Relaxed structures from a DFT study of these cases:
- tricarbonyl(trimethylenemethane)ruthenium adsorbed on a full inhibitor layer of ethanol (bound by EtOH + OH* → C2H5O* + H2O; 5.6 per nm²) on Cu2O(100) with 5.6 bridging OH per nm² (a model of copper's native oxide)
- the reaction [C2H5O]* + Ru(tmm)(CO)3 → [C2H5O]Ru(tmm)(CO)2* + CO (Ru(tmm)(CO)3 = tricarbonyl(trimethylenemethane)ruthenium) at a full inhibitor layer of ethanol (bound by EtOH + OH* → C2H5O* + H2O; 5.6 per nm²) on Cu2O(100) with 5.6 bridging OH per nm² (a model of copper's native oxide)
- tricarbonyl(trimethylenemethane)ruthenium adsorbed on a full inhibitor layer of ethanol (bound by EtOH + OH* → C2H5O* + H2O; 5.6 per nm²), less one molecule per cell, on Cu2O(100) with 5.6 bridging OH per nm² (a model of copper's native oxide)
- the reaction O-H* + Ru(tmm)(CO)3 → O-Ru(CO)3(tmm·H)* (Ru(tmm)(CO)3 = tricarbonyl(trimethylenemethane)ruthenium) at a full inhibitor layer of ethanol (bound by EtOH + OH* → C2H5O* + H2O; 5.6 per nm²), less one molecule per cell, on Cu2O(100) with 5.6 bridging OH per nm² (a model of copper's native oxide)
- the reaction Ru(tmm)(CO)3 → Ru(tmm)(CO)2* + CO (Ru(tmm)(CO)3 = tricarbonyl(trimethylenemethane)ruthenium) at a full inhibitor layer of ethanol (bound by EtOH + OH* → C2H5O* + H2O; 5.6 per nm²), less one molecule per cell, on Cu2O(100) with 5.6 bridging OH per nm² (a model of copper's native oxide)
- the reaction [C2H5O]* + Ru(tmm)(CO)3 → [C2H5O]Ru(tmm)(CO)2* + CO (Ru(tmm)(CO)3 = tricarbonyl(trimethylenemethane)ruthenium) at a full inhibitor layer of ethanol (bound by EtOH + OH* → C2H5O* + H2O; 5.6 per nm²), less one molecule per cell, on Cu2O(100) with 5.6 bridging OH per nm² (a model of copper's native oxide)

They can include metastable forms and reference structures, such as a clean host or a free molecule. Learned potentials proposed many of the starting structures, and made any amorphous part.

A slab (C20Cu64H50O42Ru), relaxed in r2SCAN+rVV10 with the first 56 atoms held:
177
Lattice="11.9648 0 0 0 11.9648 0 0 0 30" pbc="T T F"
H 2.984 0.804 6.008
H 8.967 0.816 6.012
H 5.975 3.802 6.002
H 11.955 3.81 6.005
H 2.991 6.791 6.003
H 8.97 6.787 6
H 5.982 9.79 6.003
H 11.963 9.783 6.015
O 5.976 2.989 6.521
O 11.957 2.994 6.521
O 2.989 5.976 6.522
O 8.971 5.975 6.521
O 5.98 8.975 6.521
O 11.962 8.967 6.53
O 2.984 11.954 6.526
O 8.966 11.963 6.525
Cu 1.565 0.014 7.71
Cu 4.402 0.014 7.711
Cu 7.549 0.019 7.712
Cu 10.384 0.017 7.71
Cu 1.411 3.013 7.706
Cu 4.558 3.011 7.706
Cu 7.394 3.013 7.707
Cu 10.54 3.014 7.707
Cu 1.57 6.001 7.707
Cu 4.406 5.999 7.709
Cu 7.552 5.999 7.706
Cu 10.388 6.001 7.708
Cu 1.416 8.988 7.714
Cu 4.563 8.997 7.707
Cu 7.397 8.995 7.708
Cu 10.542 8.988 7.713
O 5.975 0.001 8.656
O 2.984 2.989 8.651
O 8.967 2.991 8.653
O 5.98 5.982 8.652
O 11.962 5.983 8.652
O 2.992 8.972 8.655
O 8.968 8.971 8.656
O 11.957 11.963 8.655
Cu 2.983 1.487 9.713
Cu 5.978 1.505 9.71
Cu 8.969 1.488 9.714
Cu 11.959 1.503 9.708
Cu 2.985 4.491 9.708
Cu 5.98 4.481 9.716
Cu 8.97 4.493 9.71
Cu 11.96 4.482 9.714
Cu 2.989 7.469 9.715
Cu 5.978 7.486 9.708
Cu 8.969 7.469 9.718
Cu 11.961 7.485 9.71
Cu 2.986 10.476 9.71
Cu 5.977 10.463 9.717
Cu 8.969 10.476 9.71
Cu 11.958 10.46 9.715
O 3.018 0 10.775
O 0.064 2.993 10.785
O 5.95 2.994 10.792
O 3.108 5.976 10.79
O 8.932 5.976 10.803
O 0.024 8.966 10.794
O 5.91 8.969 10.806
O 8.851 11.962 10.773
Cu 1.417 0.001 11.686
Cu 7.452 3.005 11.845
Cu 10.504 2.977 11.815
Cu 1.585 5.992 11.816
Cu 10.487 5.99 11.807
Cu 10.463 8.964 11.83
Cu 4.544 11.938 11.8
Cu 10.359 11.955 11.811
Cu 4.504 2.95 11.922
Cu 1.555 2.963 11.883
Cu 4.566 6.037 11.929
Cu 7.476 6.055 11.944
Cu 7.383 8.954 11.906
Cu 1.519 9.06 11.883
Cu 4.446 9.079 11.935
Cu 7.413 11.895 11.913
O 8.983 2.956 12.849
O 0.061 6.018 12.834
O 11.906 11.938 12.779
O 8.94 8.958 12.878
O 3.026 2.892 13.009
O 2.965 9.261 12.989
O 5.934 11.841 13.003
O 6.015 6.168 13.069
Cu 2.854 1.146 13.59
Cu 0.023 1.544 13.729
Cu 0.061 4.396 13.724
Cu 8.926 1.352 13.757
Cu 6.037 1.513 13.842
Cu 9.197 4.522 13.79
Cu 2.997 4.568 13.775
Cu 9.216 7.358 13.754
Cu 0.102 7.609 13.788
Cu 2.98 7.601 13.75
Cu 11.846 10.386 13.756
Cu 9.013 10.544 13.824
H 2.833 10.639 13.804
Cu 6.077 4.502 13.861
Cu 5.694 7.858 13.881
Cu 5.938 10.414 14.165
O 2.699 11.449 14.38
O 2.935 6.088 14.837
O 0.01 2.962 14.914
O 6.134 2.997 14.949
O 9.286 5.949 14.958
O 11.918 9.018 15
O 8.888 11.953 15.028
H 7.978 8.678 15.244
H 2.004 3.077 15.499
H 11.292 5.954 15.53
O 5.935 9.055 15.465
Cu 4.07 11.768 15.547
H 10.893 0.159 15.567
H 8.099 3.302 15.589
H 4.879 5.915 15.57
H 1.932 9.188 15.646
C 1.002 2.986 15.946
C 3.859 6.126 15.93
C 9.896 0.146 16.034
C 7.14 2.92 15.973
C 10.284 6.016 15.976
C 7.231 8.751 16.048
C 0.904 9.228 16.048
H 7.068 6.619 16.12
H 1.138 0.855 16.219
H 7.295 1.866 16.225
H 3.869 7.151 16.316
H 10.213 7.002 16.445
H 0.759 10.245 16.436
H 9.75 1.128 16.502
H 0.834 3.888 16.545
H 10.23 3.939 16.528
H 4.937 1.553 16.584
H 9.981 10.037 16.594
H 3.559 4.121 16.651
H 7.53 9.594 16.673
C 0.948 1.753 16.818
H 0.939 7.205 16.782
C 7.187 7.454 16.812
H 6.632 4.763 16.967
C 10.109 4.918 16.998
C 3.487 5.148 17.018
C 4.974 0.568 17.076
C 9.835 11.012 17.069
C 6.711 3.699 17.192
C 0.726 8.212 17.15
Ru 4.657 10.002 17.239
H 6.037 0.407 17.291
H 11.938 1.654 17.3
H 8.129 7.308 17.345
H 2.472 5.329 17.373
H 5.74 3.35 17.539
H 9.123 4.975 17.459
H 6.377 7.439 17.543
H 11.671 8.239 17.537
H 1.717 1.814 17.594
H 8.879 11.02 17.596
H 10.863 5.018 17.784
H 2.496 11.222 17.788
H 10.628 11.153 17.808
H 4.168 5.254 17.864
H 7.433 3.568 18.002
H 1.404 8.427 17.978
C 4.093 8.525 18.164
C 4.148 0.515 18.344
C 3.402 11.202 18.411
C 5.933 10.042 18.507
O 3.712 7.701 18.874
H 4.754 2.341 19.22
C 4.164 1.436 19.308
O 6.74 10.128 19.326
H 3.152 10.857 19.415
H 3.589 1.305 20.218

A slab (C21Cu64H50O43Ru), relaxed in r2SCAN+rVV10 with the first 56 atoms held:
179
Lattice="11.9648 0 0 0 11.9648 0 0 0 30" pbc="T T F"
H 2.984 0.804 6.008
H 8.967 0.816 6.012
H 5.975 3.802 6.002
H 11.955 3.81 6.005
H 2.991 6.791 6.003
H 8.97 6.787 6
H 5.982 9.79 6.003
H 11.963 9.783 6.015
O 5.976 2.989 6.521
O 11.957 2.994 6.521
O 2.989 5.976 6.522
O 8.971 5.975 6.521
O 5.98 8.975 6.521
O 11.962 8.967 6.53
O 2.984 11.954 6.526
O 8.966 11.963 6.525
Cu 1.565 0.014 7.71
Cu 4.402 0.014 7.711
Cu 7.549 0.019 7.712
Cu 10.384 0.017 7.71
Cu 1.411 3.013 7.706
Cu 4.558 3.011 7.706
Cu 7.394 3.013 7.707
Cu 10.54 3.014 7.707
Cu 1.57 6.001 7.707
Cu 4.406 5.999 7.709
Cu 7.552 5.999 7.706
Cu 10.388 6.001 7.708
Cu 1.416 8.988 7.714
Cu 4.563 8.997 7.707
Cu 7.397 8.995 7.708
Cu 10.542 8.988 7.713
O 5.975 0.001 8.656
O 2.984 2.989 8.651
O 8.967 2.991 8.653
O 5.98 5.982 8.652
O 11.962 5.983 8.652
O 2.992 8.972 8.655
O 8.968 8.971 8.656
O 11.957 11.963 8.655
Cu 2.983 1.487 9.713
Cu 5.978 1.505 9.71
Cu 8.969 1.488 9.714
Cu 11.959 1.503 9.708
Cu 2.985 4.491 9.708
Cu 5.98 4.481 9.716
Cu 8.97 4.493 9.71
Cu 11.96 4.482 9.714
Cu 2.989 7.469 9.715
Cu 5.978 7.486 9.708
Cu 8.969 7.469 9.718
Cu 11.961 7.485 9.71
Cu 2.986 10.476 9.71
Cu 5.977 10.463 9.717
Cu 8.969 10.476 9.71
Cu 11.958 10.46 9.715
O 3.067 0.002 10.789
O 0.106 2.989 10.786
O 5.888 2.995 10.788
O 3.181 5.977 10.778
O 8.845 5.974 10.792
O 0.03 8.965 10.787
O 5.865 8.974 10.803
O 8.874 11.96 10.782
Cu 1.491 0.006 11.737
Cu 1.631 5.929 11.746
Cu 10.441 5.919 11.72
Cu 10.513 2.926 11.771
Cu 7.407 2.958 11.813
Cu 10.433 8.935 11.771
Cu 10.407 11.948 11.795
Cu 1.583 2.921 11.913
Cu 7.348 8.953 11.892
Cu 1.524 9.096 11.876
Cu 4.39 9.135 11.918
Cu 4.549 11.942 11.887
Cu 7.43 11.887 11.92
Cu 4.467 2.92 11.956
Cu 4.593 6.103 11.968
Cu 7.414 6.091 11.965
O 0.058 5.87 12.673
O 8.964 2.872 12.773
O 8.923 8.899 12.837
O 11.948 11.934 12.788
O 2.939 9.325 13.012
O 3.022 2.849 13.089
O 6.006 6.279 13.148
O 5.978 11.841 13.054
Cu 0.021 7.444 13.623
Cu 0.016 4.316 13.66
Cu 9.179 4.426 13.716
Cu 9.248 7.264 13.66
Cu 2.928 7.628 13.695
Cu 11.814 10.318 13.653
Cu 2.882 1.13 13.777
Cu 8.994 1.327 13.768
Cu 0.047 1.529 13.761
Cu 6.067 1.58 13.772
Cu 3.009 4.558 13.807
Cu 5.901 4.573 13.828
Cu 5.536 8.022 13.838
Cu 9.061 10.48 13.782
H 2.835 10.713 14.087
Cu 6.13 10.406 14.196
O 2.732 11.494 14.68
O 2.824 6.123 14.803
O 11.812 8.855 14.804
O 11.916 2.961 14.933
O 5.995 3.06 14.896
O 9.24 5.849 14.879
H 7.887 8.264 14.995
O 9.035 11.894 14.992
H 11.211 5.825 15.53
H 1.824 8.965 15.459
H 11.016 0.208 15.556
H 1.932 3.113 15.552
H 7.791 3.804 15.641
O 6.089 9.147 15.579
H 5.157 0.637 15.676
H 4.704 6.123 15.68
C 6.97 3.143 15.948
C 10.189 5.883 15.939
H 6.802 6.374 15.885
C 7.321 8.461 15.916
C 0.796 9.006 15.86
C 10.031 0.029 16.015
C 0.915 3.113 15.974
C 3.656 6.283 15.961
H 7.408 2.152 16.107
H 3.567 7.323 16.299
H 10.307 9.878 16.253
H 0.658 10.01 16.267
H 7.42 0.08 16.427
H 10.089 3.795 16.445
H 0.759 4.093 16.436
H 10.101 6.86 16.427
H 0.953 1.045 16.525
H 0.757 6.97 16.524
H 7.938 9.127 16.521
H 9.797 0.916 16.62
C 7.034 7.152 16.615
Cu 3.058 11.204 16.556
C 4.761 0.435 16.671
H 3.414 4.303 16.772
H 3.867 1.047 16.889
C 9.976 4.766 16.935
C 0.615 7.969 16.939
C 10.093 10.751 16.874
C 0.79 2.016 17.003
H 5.974 4.668 17.096
C 3.274 5.342 17.079
C 6.34 3.649 17.223
H 7.906 6.824 17.182
H 6.197 7.253 17.308
H 8.985 4.825 17.387
H 2.236 5.49 17.379
H 11.584 8.035 17.381
H 9.158 10.577 17.404
C 7.028 11.941 17.433
H 11.766 2.013 17.467
H 5.498 3.02 17.516
Ru 5.472 10.295 17.548
H 10.885 10.853 17.62
C 5.718 0.385 17.748
H 10.72 4.838 17.734
H 1.35 8.113 17.73
H 1.539 2.15 17.79
H 7.07 3.644 18.037
H 3.907 5.527 17.951
C 1.92 11.062 17.952
C 4.103 9.153 18.143
H 7.749 11.869 18.238
O 3.39 8.474 18.744
C 6.65 9.385 18.659
O 1.349 11.084 18.938
C 5.214 11.875 19.009
H 4.183 0.121 19.27
O 7.362 8.912 19.427
H 5.897 11.816 19.848
